Relaxed crystal structures

Mg2InGaO5 (P63mc), relaxed in r2SCAN:
{"group": "P6_3mc", "cell": {"a": 3.318, "c": 22.022}, "sites": [["In", "2a", 0, 0, 0], ["O", "2b", "1/3", "2/3", 0.0504], ["Ga", "2b", "1/3", "2/3", 0.1383], ["O", "2b", "1/3", "2/3", 0.642], ["Mg", "2b", "1/3", "2/3", 0.7475], ["O", "2b", "1/3", "2/3", 0.2275], ["O", "2b", "1/3", "2/3", 0.8377], ["Mg", "2b", "1/3", "2/3", 0.3617], ["O", "2b", "1/3", "2/3", 0.4526]]}

Mg2InO2(BO3) (Cmc21), relaxed in r2SCAN:
{"group": "Cmc2_1", "cell": {"a": 3.079, "b": 9.538, "c": 12.584}, "sites": [["Mg", "4a", 0, 0.0048, 0], ["In", "4a", 0, 0.7474, 0.1221], ["Mg", "4a", 0, 0.7402, 0.3962], ["B", "4a", 0, 0.0148, 0.2618], ["O", "4a", 0, 0.0881, 0.1642], ["O", "4a", 0, 0.0956, 0.3524], ["O", "4a", 0, 0.871, 0.2638], ["O", "4a", 0, 0.3676, 0.0447], ["O", "4a", 0, 0.3568, 0.4699]]}

InGa3O3N2 (P63mc), relaxed in r2SCAN:
{"group": "P6_3mc", "cell": {"a": 3.255, "c": 22.582}, "sites": [["In", "2a", 0, 0, 0], ["O", "2b", "1/3", "2/3", 0.046], ["Ga", "2b", "1/3", "2/3", 0.1381], ["O", "2b", "1/3", "2/3", 0.6318], ["Ga", "2b", "1/3", "2/3", 0.7514], ["N", "2b", "1/3", "2/3", 0.2273], ["N", "2b", "1/3", "2/3", 0.8403], ["Ga", "2b", "1/3", "2/3", 0.3637], ["O", "2b", "1/3", "2/3", 0.4485]]}

Mg2InO2(BO3) (Pm), relaxed in r2SCAN:
{"group": "Pm", "cell": {"a": 10.855, "b": 3.126, "c": 5.531, "beta": 94.85}, "sites": [["Mg", "1a", 0.004, 0, 0], ["Mg", "1b", 0.4853, 0.5, 0.4998], ["Mg", "1b", 0.4897, 0.5, -0.0096], ["In", "1b", 0.0101, 0.5, 0.5033], ["In", "1a", 0.7168, 0, 0.2855], ["Mg", "1a", 0.2808, 0, 0.7207], ["B", "1b", 0.7642, 0.5, 0.7964], ["B", "1b", 0.2369, 0.5, 0.2033], ["O", "1b", 0.6956, 0.5, 0.997], ["O", "1b", 0.2995, 0.5, 0.9977], ["O", "1b", 0.8907, 0.5, 0.8251], ["O", "1b", 0.1065, 0.5, 0.1721], ["O", "1b", 0.7006, 0.5, 0.5677], ["O", "1b", 0.2925, 0.5, 0.4368], ["O", "1a", 0.9063, 0, 0.3048], ["O", "1a", 0.0972, 0, 0.7017], ["O", "1a", 0.4668, 0, 0.7419], ["O", "1a", 0.5261, 0, 0.2539]]}

Mg2InO2(BO3) (P2/m), relaxed in r2SCAN:
{"group": "P2/m", "cell": {"a": 5.545, "b": 3.133, "c": 10.802, "beta": 94.58}, "sites": [["Mg", "1a", 0, 0, 0], ["Mg", "1h", 0.5, 0.5, 0.5], ["Mg", "2m", 0.3025, 0, 0.7256], ["In", "1e", 0.5, 0.5, 0], ["In", "1f", 0, 0.5, 0.5], ["B", "2n", 0.2001, 0.5, 0.2379], ["O", "2m", 0.2649, 0, 0.5332], ["O", "2m", 0.3033, 0, 0.9048], ["O", "2n", 0.0119, 0.5, 0.7002], ["O", "2n", 0.1738, 0.5, 0.11], ["O", "2n", 0.4282, 0.5, 0.3014]]}

InAl3O3N2 (P63mc), relaxed in r2SCAN:
{"group": "P6_3mc", "cell": {"a": 3.198, "c": 21.657}, "sites": [["In", "2a", 0, 0, 0], ["O", "2b", "1/3", "2/3", 0.0499], ["Al", "2b", "1/3", "2/3", 0.1394], ["O", "2a", 0, 0, 0.1359], ["Al", "2a", 0, 0, 0.251], ["N", "2b", "1/3", "2/3", 0.2294], ["N", "2a", 0, 0, 0.3405], ["Al", "2b", "1/3", "2/3", 0.3615], ["O", "2b", "1/3", "2/3", 0.4466]]}

Zn2InAlO5 (P63mc), relaxed in r2SCAN:
{"group": "P6_3mc", "cell": {"a": 3.249, "c": 22.282}, "sites": [["In", "2a", 0, 0, 0], ["O", "2b", "1/3", "2/3", 0.0494], ["Al", "2b", "1/3", "2/3", 0.1335], ["O", "2a", 0, 0, 0.1336], ["Zn", "2a", 0, 0, 0.2462], ["O", "2b", "1/3", "2/3", 0.2181], ["O", "2a", 0, 0, 0.3349], ["Zn", "2b", "1/3", "2/3", 0.3627], ["O", "2b", "1/3", "2/3", 0.4509]]}
